Relaxed structures: amorphous Sb32Ge10Se58

A learned potential made each cell by melting and quenching, and DFT then relaxed it at 0 K.

A cell of the glass, with its volume free (10 Ge, 32 Sb and 58 Se atoms), relaxed in r2SCAN+rVV10:
100
Lattice="14.5857 0 0 0 14.5857 0 0 0 14.5857" pbc="T T T"
Se 14.564 2.775 0.07
Sb 1.215 5.088 0.13
Sb 13.188 11.179 0.416
Se 8.48 0.108 0.664
Sb 5.194 4.752 0.741
Se 1.944 8.149 0.807
Se 5.222 2.211 1.328
Ge 14.287 7.918 1.596
Se 13.536 5.703 1.746
Se 4.764 10.157 1.8
Sb 9.827 9.184 2.009
Ge 7.273 1.46 2.203
Se 2.382 4.031 2.179
Se 1.519 11.882 2.157
Se 12.398 0.629 2.281
Se 7.736 7.556 2.267
Se 8.175 11.164 2.258
Sb 3.771 13.199 2.711
Ge 3.05 8.799 2.841
Se 8.689 3.18 3.056
Ge 6.647 9.529 3.066
Se 11.769 12.015 3.414
Se 2.519 0.796 3.528
Se 4.168 6.854 3.583
Se 13.864 9.021 3.639
Sb 10.254 14.169 3.685
Sb 12.118 2.799 3.801
Se 6.581 0.085 4.031
Sb 0.928 5.127 4.111
Sb 1.409 10.405 4.292
Se 10.134 8.695 4.805
Se 14.458 2.851 4.869
Sb 6.861 5.656 4.962
Sb 5.407 2.19 5.106
Ge 10.744 10.96 5.239
Se 3.807 12.417 5.24
Se 14.466 13.292 5.177
Se 6.214 9.638 5.394
Ge 2.105 14.112 5.465
Se 11.292 1.066 5.57
Sb 8.161 3.16 5.677
Se 9.015 12.445 5.794
Se 2.661 4.572 6.094
Sb 3.393 7.056 6.134
Sb 7.864 7.922 6.453
Se 12.418 10.453 6.839
Se 13.843 6.26 6.871
Sb 11.379 5.552 7.066
Se 5.647 6.215 7.258
Ge 13.895 12.308 7.271
Se 2.374 0.697 7.457
Sb 5.016 0.622 7.56
Se 8.476 0.343 8.202
Se 1.144 11.144 8.215
Sb 14.534 4.17 8.405
Sb 9.88 12.721 8.469
Se 11.963 3.584 8.634
Se 13.197 14.131 8.597
Se 2.281 7.204 8.849
Se 10.652 7.285 8.919
Se 8.4 10.593 8.94
Se 8.232 4.043 8.988
Se 4.476 2.68 9.099
Sb 14.21 9.318 9.408
Sb 9.677 1.383 10.271
Se 5.814 13.022 10.333
Se 12.241 10.837 10.435
Sb 6.194 3.78 10.637
Sb 9.61 5.666 10.647
Sb 0.007 6.134 10.579
Sb 3.197 9.34 10.709
Sb 6.472 10.512 10.666
Se 2.111 13.719 10.736
Sb 2.878 5.505 10.829
Se 14.169 1.948 10.865
Se 7.519 7.212 10.904
Sb 12.857 13.251 11.124
Se 10.007 13.512 11.216
Se 0.831 9.344 11.683
Se 7.646 1.862 11.92
Ge 4.001 12.939 11.92
Sb 1.714 1.216 12.308
Se 3.925 7.392 12.272
Se 12.82 5.34 12.383
Sb 9.919 9.762 12.37
Ge 13.154 3.056 12.758
Se 3.956 10.817 12.893
Sb 7.161 14.018 13.047
Se 7.563 10.658 13.054
Se 0.172 12.115 13.149
Se 11.124 2.061 13.394
Se 3.576 4.066 13.402
Sb 7.227 7.286 13.546
Se 4.648 14.441 13.682
Se 9.802 7.598 13.922
Se 7.475 4.738 13.986
Se 10.717 11.514 14.153
Se 13.046 8.697 14.311
Ge 12.112 0.027 14.427
Sb 0.349 14.427 14.436

A cell of the glass, with its volume free (10 Ge, 32 Sb and 58 Se atoms), relaxed in r2SCAN+rVV10:
100
Lattice="14.5822 0 0 0 14.5822 0 0 0 14.5822" pbc="T T T"
Se 0.182 13.196 0.043
Se 2.16 2.402 0.415
Sb 8.601 9.237 0.564
Sb 9.475 5.593 0.655
Ge 9.493 1.535 0.791
Se 3.682 13.743 0.832
Se 5.756 10.29 1.038
Sb 1.878 4.872 1.177
Sb 2.529 10.619 1.244
Se 11.48 0.298 1.256
Se 2.455 8.005 1.314
Ge 11.815 8.347 1.498
Se 13.707 6.934 1.56
Sb 4.996 7.478 1.626
Sb 13.303 2.112 1.684
Se 12.257 10.655 1.918
Sb 5.925 13.519 2.032
Se 7.602 4.67 2.307
Se 4.126 4.996 2.421
Se 5.922 1.487 2.63
Ge 8.145 2.394 2.704
Se 11.553 3.669 2.839
Se 10.499 7.419 3.224
Ge 5.942 10.298 3.417
Se 0.807 4.476 3.597
Sb 12.777 5.839 3.732
Sb 0.228 13.294 3.662
Se 14.396 1.246 3.877
Se 0.552 9.948 4.031
Se 4.531 12.162 4.015
Se 5.376 8.161 4.221
Se 8.097 10.926 4.169
Ge 12.64 10.107 4.375
Sb 2.377 6.454 4.508
Se 12.431 12.662 4.713
Sb 9.232 2.264 5.204
Se 4.224 0.632 5.687
Se 9.975 4.734 5.662
Sb 8.725 9.019 5.809
Se 3.925 4.955 5.957
Sb 7.45 5.384 6.114
Se 1.237 13.379 6.078
Se 6.901 2.865 6.206
Ge 0.895 9.265 6.253
Se 0.514 6.91 6.469
Se 3.137 9.756 6.82
Se 10.283 10.804 6.819
Sb 4.731 12.957 6.888
Se 12.312 1.729 7.006
Se 1.261 2.616 7.086
Sb 13.553 12.743 7.148
Se 7.245 13.841 7.086
Se 6.607 9.423 7.379
Ge 3.239 1.423 7.704
Se 13.832 10.187 7.687
Se 11.176 7.379 8.1
Sb 2.59 4.781 8.161
Sb 8.436 11.923 8.419
Sb 10.151 1.494 8.493
Se 7.633 5.503 8.748
Se 4.446 3.052 8.948
Sb 10.748 4.939 8.933
Se 3.131 14.008 8.946
Se 13.596 4.699 9.081
Se 10.48 13.533 9.067
Sb 13.774 2.03 9.156
Sb 2.794 9.294 9.364
Sb 6.711 7.874 9.493
Se 4.16 7.089 9.583
Sb 6.116 0.461 10.183
Se 4.662 10.895 10.2
Ge 11.087 7.931 10.427
Se 11.462 2.133 10.625
Se 9.298 9.508 10.625
Sb 11.955 11.27 10.583
Se 14.255 12.555 10.73
Se 7.968 2.12 11.004
Se 13.065 8.945 11.224
Se 7.372 12.867 11.175
Se 10.666 5.82 11.421
Sb 14.01 5.534 11.623
Se 1.163 0.868 11.72
Se 1.937 4.742 11.79
Sb 3.067 12.317 11.807
Sb 9.481 14.228 12.007
Se 5.588 4.704 12.335
Se 4.694 0.91 12.364
Sb 7.451 9.243 12.584
Sb 13.453 14.2 12.562
Se 11.113 12.139 12.867
Ge 1.054 2.855 12.955
Se 13.351 3.584 13.197
Se 2.478 10.184 13.21
Sb 6.635 2.663 13.297
Ge 5.161 13.2 13.44
Se 9.73 3.301 13.781
Sb 7.13 6.712 13.833
Se 10.843 8.25 13.971
Se 8.279 14.299 14.407
Sb 14.473 10.64 14.519

A cell of the glass, with its volume free (10 Ge, 32 Sb and 58 Se atoms), relaxed in r2SCAN+rVV10:
100
Lattice="14.4023 0 0 0 14.4023 0 0 0 14.4023" pbc="T T T"
Sb 1.742 0.619 0.041
Sb 6.249 11.599 0.123
Se 10.406 7.56 0.346
Se 12.9 1.201 0.406
Se 1.327 5.252 0.437
Se 14.09 8.769 0.486
Se 5.818 14.189 0.562
Se 11.848 11.871 0.741
Se 4.816 5.922 0.839
Ge 9.193 2.246 0.878
Sb 2.003 7.766 0.997
Se 3.561 2.628 1.211
Se 4.057 10.564 1.233
Sb 8.793 5.757 1.442
Se 7.104 3.048 1.735
Se 10.644 3.933 1.686
Sb 14.028 10.98 1.922
Se 9.705 0.412 2.313
Se 7.787 11.653 2.263
Se 2.288 13.78 2.581
Sb 8.16 9.16 2.951
Sb 4.58 0.619 3.137
Sb 1.591 3.369 3.206
Ge 3.528 11.747 3.198
Se 13.077 6.042 3.311
Se 12.427 9.885 3.706
Sb 2.981 5.82 4.011
Sb 7.865 0.938 4.117
Se 9.376 6.472 4.064
Se 5.935 8.42 4.216
Se 5.351 4.513 4.279
Se 2.084 10.243 4.264
Sb 10.32 12.108 4.368
Se 13.204 1.241 4.641
Se 5.063 12.757 4.597
Sb 14.012 8.009 4.872
Se 2.909 1.876 5.004
Sb 7.108 6.372 5.331
Se 9.188 9.969 5.251
Sb 11.92 4.988 5.368
Se 8.923 2.961 5.549
Sb 0.192 12.096 5.55
Sb 0.016 3.425 5.728
Se 8.49 13.459 5.728
Se 1.837 5.736 6.281
Sb 11.435 0.733 6.427
Ge 4.379 3.408 6.428
Se 11.917 12.481 6.52
Se 5.734 1.295 6.809
Se 12.568 7.064 6.83
Sb 2.481 8.931 7.212
Se 0.064 10.183 7.342
Sb 1.889 13.83 7.348
Ge 7.723 2.308 7.532
Se 5.074 7.246 7.643
Se 3.949 11.029 7.82
Sb 6.164 9.697 7.895
Sb 0.707 1.958 8.132
Sb 10.633 9.485 8.078
Sb 9.703 5.287 8.314
Se 7.222 4.453 8.513
Se 12.647 1.427 8.644
Se 9.121 11.547 8.612
Se 8.832 7.721 8.884
Se 8.682 0.939 9.183
Se 3.433 4.199 9.309
Ge 3.918 6.551 9.621
Sb 13.266 12.535 9.747
Se 2.163 8.122 9.757
Se 1.364 13.149 9.811
Se 14.349 4.886 10.415
Sb 5.543 13.248 10.417
Se 10.456 4.123 10.503
Se 6.249 9.863 10.535
Ge 11.601 9.493 10.616
Ge 8.292 11.085 10.77
Se 11.623 7.136 10.981
Sb 8.262 2.854 11.163
Se 13.696 10.383 11.203
Se 5.582 6.154 11.358
Se 4.87 1.181 11.458
Sb 2.169 4.308 11.633
Se 11.964 13.859 11.621
Se 7.762 13.131 11.808
Se 1.17 1.889 11.927
Sb 13.953 6.886 12.058
Se 4.04 12.107 12.223
Se 9.981 10.321 12.262
Sb 13.062 2.713 12.635
Sb 8.912 7.512 12.623
Se 2.989 8.423 13.032
Se 9.583 1.472 13.068
Se 8.026 5.008 13.217
Ge 5.058 7.359 13.342
Ge 4.057 14.256 13.299
Se 0.776 12.685 13.51
Ge 12.959 13.444 13.735
Sb 5.551 3.689 14.14
Se 6.934 8.646 14.057
Sb 13.155 5.222 14.303

A cell of the glass, with its volume free (10 Ge, 32 Sb and 58 Se atoms), relaxed in r2SCAN+rVV10:
100
Lattice="14.5148 0 0 0 14.5148 0 0 0 14.5148" pbc="T T T"
Sb 9.422 5.915 0.121
Ge 9.166 0.342 0.165
Sb 5.505 8.31 0.278
Sb 10.16 9.879 0.354
Sb 1.3 11.814 0.402
Se 4.43 0.977 0.471
Se 7.723 2.614 0.519
Se 14.18 8.738 0.916
Sb 12.138 13.983 1.126
Sb 1.181 2.188 1.166
Sb 4.02 4.904 1.243
Se 7.558 13.23 1.156
Se 3.235 8.885 1.522
Se 0.358 4.656 1.814
Se 6.13 6.31 1.802
Se 6.694 10.103 1.822
Se 3.472 12.635 1.957
Sb 12.629 7.124 2.183
Se 14.461 13.263 2.229
Sb 6.189 1.331 2.283
Se 10.392 8.429 2.478
Ge 4.49 10.599 2.551
Se 11.271 3.418 2.864
Se 10.866 12.112 2.919
Ge 12.137 1.283 3.15
Sb 2.238 6.179 3.308
Se 4.557 3.105 3.466
Sb 9.153 13.973 3.545
Se 14.376 1.647 3.973
Sb 13.62 4.135 4.234
Sb 1.32 10.1 4.422
Ge 13.072 12.501 4.438
Se 13.231 10.075 4.504
Se 7.755 4.677 4.657
Se 4.553 10.436 4.947
Se 4.512 6.923 4.967
Se 11.121 0.343 5.164
Sb 3.953 12.948 5.153
Se 1.877 4.487 5.262
Se 11.166 6.44 5.257
Se 7.758 12.818 5.376
Sb 5.356 4.454 5.608
Se 1.388 12.436 5.67
Sb 8.675 6.64 6.117
Se 0.828 8.204 6.149
Ge 9.987 2.374 6.187
Se 12.318 3.045 6.842
Sb 7.28 0.447 6.922
Se 3.645 1.129 6.889
Sb 2.854 6.864 7.068
Ge 11.636 5.267 7.264
Se 10.904 9.28 7.579
Se 12.524 12.861 7.808
Se 7.324 9.687 7.862
Sb 10.197 11.782 8.048
Se 9.548 0.736 8.129
Sb 14.335 10.994 8.139
Sb 3.924 13.336 8.062
Se 3.522 9.245 8.167
Se 9.483 5.358 8.276
Se 13.439 6.257 8.41
Se 6.062 6.266 8.52
Se 0.659 2.508 8.639
Se 6.446 13.419 8.775
Sb 3.285 2.816 8.879
Ge 5.603 8.552 9.007
Se 6.618 2.984 9.389
Sb 9.214 8.859 9.519
Ge 14.424 4.492 9.697
Se 1.047 12.545 9.937
Se 13.561 9.44 10.126
Sb 11.389 2.124 10.346
Ge 5.292 4.818 10.435
Se 1.719 5.758 10.54
Se 9.862 11.127 10.605
Se 3.515 1.003 10.693
Sb 4.06 11.022 11.023
Sb 6.116 1.209 11.207
Se 5.751 9.043 11.346
Ge 0.31 10.898 11.45
Se 13.028 3.906 11.533
Se 12.209 14.458 11.466
Sb 9.419 5.193 11.829
Se 9.571 2.621 12.133
Sb 14.507 1.046 12.203
Se 6.873 5.459 12.286
Se 2.209 9.86 12.494
Se 8.872 13.859 12.485
Se 5.021 12.661 12.833
Sb 1.184 5.533 13.098
Se 13.336 11.588 13.219
Se 2.108 3.087 13.315
Se 1.75 13.835 13.297
Sb 12.541 8.992 13.418
Sb 7.466 11.886 13.387
Se 3.574 6.413 13.472
Se 8.693 8.19 13.527
Sb 5.491 3.029 13.558
Se 11.998 6.098 14.373
Se 13.356 1.827 14.476

A cell of the glass, with its volume free (10 Ge, 32 Sb and 58 Se atoms), relaxed in r2SCAN+rVV10:
100
Lattice="14.5571 0 0 0 14.5571 0 0 0 14.5571" pbc="T T T"
Se 0.795 11.993 0.075
Sb 13.784 5.996 0.154
Sb 6.912 7.331 0.231
Sb 1.522 2.839 0.677
Sb 11.264 10.742 0.916
Sb 2.51 9.576 1.133
Sb 12.853 13.191 1.391
Se 11.809 3.716 1.6
Se 13.311 9.109 1.684
Sb 3.675 12.119 1.969
Ge 9.025 13.39 1.983
Se 6.634 4.281 2.167
Se 4.08 7.748 2.212
Se 6.113 11.232 2.256
Se 10.875 0.215 2.433
Se 1.044 4.717 2.482
Sb 10.326 5.725 2.516
Se 8.065 8.041 2.515
Se 7.216 0.152 2.648
Se 3.629 1.587 2.572
Se 14.312 1.195 3.163
Se 9.635 11.414 3.266
Sb 13.467 3.69 3.609
Sb 5.872 8.991 3.603
Sb 4.519 3.882 3.668
Se 13.576 12.303 3.831
Sb 8.498 3.948 4.002
Sb 13.649 9.726 4.139
Ge 1.896 1.248 4.205
Se 1.758 10.032 4.28
Se 11.941 6.625 4.363
Sb 10.806 13.103 4.94
Sb 8.092 0.082 5.14
Se 2.288 13.658 5.095
Se 5.888 2.618 5.414
Se 5.929 13.287 5.562
Se 7.733 5.805 5.652
Se 2.219 2.835 5.907
Se 3.997 7.154 6.283
Ge 2.449 8.976 6.271
Se 11.434 10.913 6.451
Se 10.714 3.567 6.636
Ge 11.994 5.577 6.559
Se 13.422 0.732 6.709
Se 14.201 4.7 6.707
Ge 4.181 1.479 6.846
Se 7.7 10.015 6.751
Sb 0.521 13.285 7.005
Se 0.484 8.456 7.525
Se 3.698 10.615 7.484
Ge 9.565 10.993 7.834
Sb 6.421 12.101 7.753
Sb 8.647 4.728 7.852
Se 10.934 6.92 8.216
Se 8.813 13.223 8.232
Se 7.574 2.339 8.327
Sb 1.234 6.076 8.311
Sb 5.089 8.459 8.333
Se 4.012 3.374 8.662
Sb 11.919 0.591 8.837
Sb 12.28 9.005 9.032
Se 1.848 14.277 8.999
Sb 1.356 2.262 9.163
Se 12.621 12.798 9.642
Se 9.998 9.878 9.939
Se 5.22 14.455 9.946
Se 6.679 6.135 10.094
Se 14.097 5.726 10.211
Se 3.287 8.007 10.168
Se 13.409 1.876 10.609
Ge 4.568 2.114 10.585
Ge 8.005 2.636 10.651
Se 9.915 4.004 10.914
Se 1.26 11.007 10.897
Se 7.228 11.676 11.255
Sb 13.752 8.022 11.413
Sb 8.942 6.414 11.516
Sb 10.832 12.54 11.542
Se 2.42 1.983 11.6
Se 8.806 0.633 11.667
Ge 6.763 13.961 11.69
Sb 3.65 11.474 11.775
Sb 4.915 7.004 11.977
Se 6.098 3.117 12.056
Sb 2.504 5.242 12.426
Ge 14.469 12.175 12.437
Sb 14.156 0.317 12.616
Se 12.447 10.792 12.692
Se 11.966 6.948 12.924
Se 8.345 8.974 13.344
Se 11.74 14.473 13.302
Se 14.373 3.841 13.402
Se 4.093 9.544 13.49
Se 8.318 5.346 13.82
Se 1.403 7.212 13.772
Sb 6.86 11.134 13.848
Sb 3.269 13.455 13.948
Se 5.929 14.18 13.882
Se 9.145 12.573 14.303
Se 3.669 4.128 14.477

A cell of the glass, with its volume free (10 Ge, 32 Sb and 58 Se atoms), relaxed in r2SCAN+rVV10:
100
Lattice="14.4662 0 0 0 14.4662 0 0 0 14.4662" pbc="T T T"
Sb 5.082 7.823 0.209
Se 14.287 2.947 0.354
Se 11.435 5.234 0.607
Se 12.458 14.444 0.748
Sb 1.204 0.042 0.791
Se 3.907 0.074 0.821
Se 4.803 5.266 0.762
Se 9.088 2.464 1.032
Se 7.557 8.039 1.079
Se 0.935 11.895 1.498
Ge 12.763 12.019 1.567
Se 4.59 10.894 2.001
Ge 11.162 3.256 2.145
Sb 0.25 4.765 2.234
Sb 7.003 5.155 2.162
Se 1.863 8.169 2.15
Se 12.366 9.057 2.324
Se 9.462 11.15 2.446
Sb 2.607 3.164 2.58
Se 6.711 13.838 3.026
Sb 4.149 13.259 3.069
Sb 12.418 0.798 3.176
Sb 7.486 9.602 3.236
Se 1.233 0.969 3.31
Se 6.158 2.894 3.515
Sb 14.242 7.837 3.679
Sb 3.661 9.147 3.715
Se 9.903 4.559 3.824
Se 12.693 12.599 4.02
Se 9.366 7.946 4.143
Sb 9.698 0.255 4.211
Se 6.061 6.47 4.261
Sb 11.104 10.222 4.303
Se 13.663 3.803 4.47
Se 2.757 4.356 4.892
Ge 5.113 4.432 4.999
Sb 11.946 5.658 5.195
Sb 1.801 11.199 5.182
Ge 7.253 13.296 5.309
Sb 8.658 2.645 5.396
Se 14.323 9.549 5.591
Se 5.197 12.093 5.876
Se 10.929 1.375 6.235
Se 8.815 11.674 6.197
Se 3.51 1.098 6.348
Sb 8.516 7.096 6.53
Sb 0.131 13.445 6.519
Se 6.374 8.576 6.818
Se 7.201 0.59 6.916
Se 2.954 7.581 7.222
Se 5.7 4.268 7.292
Se 10.889 4.698 7.357
Se 10.402 8.544 7.632
Sb 3.09 10.192 7.613
Se 13.797 6.347 7.771
Sb 6.887 10.88 7.774
Ge 3.916 2.8 7.926
Se 13.529 1.946 8.023
Se 12.68 12.547 8.043
Sb 4.923 14.157 8.099
Se 1.946 4.079 8.404
Ge 1.078 7.683 8.653
Se 1.739 13.722 8.671
Se 0.852 10.018 8.933
Sb 11.71 0.367 8.965
Sb 11.511 6.66 9.075
Se 8.189 6.431 9.777
Se 7.794 13.59 9.827
Se 4.693 1.729 9.864
Sb 0.471 2.079 10.204
Se 8.853 2.799 10.152
Se 8.543 10.061 10.235
Sb 3.286 5.179 10.446
Se 12.409 9.288 10.47
Sb 0.276 12.617 10.527
Se 4.942 11.333 10.63
Ge 10.88 11.325 10.699
Se 1.562 7.023 10.913
Se 13.277 3.923 11.138
Sb 7.048 4.517 11.087
Se 13.27 0.201 11.317
Ge 7.187 11.757 11.273
Ge 8.281 0.856 11.367
Ge 8.196 7.793 11.929
Se 5.7 7.565 12.131
Se 2.06 13.697 12.243
Se 2.525 3.738 12.465
Se 10.139 0.02 12.598
Sb 11.632 8.631 12.865
Se 2.584 9.857 12.874
Se 6.629 1.091 13.039
Sb 3.981 12.06 12.975
Sb 0.234 4.882 13.068
Se 11.088 11.119 13.184
Se 8.235 5.266 13.294
Sb 10.245 3.61 13.423
Sb 0.335 10.888 13.468
Se 7.353 11.71 13.61
Se 14.012 8.462 13.929
Sb 8.334 14.089 14.45
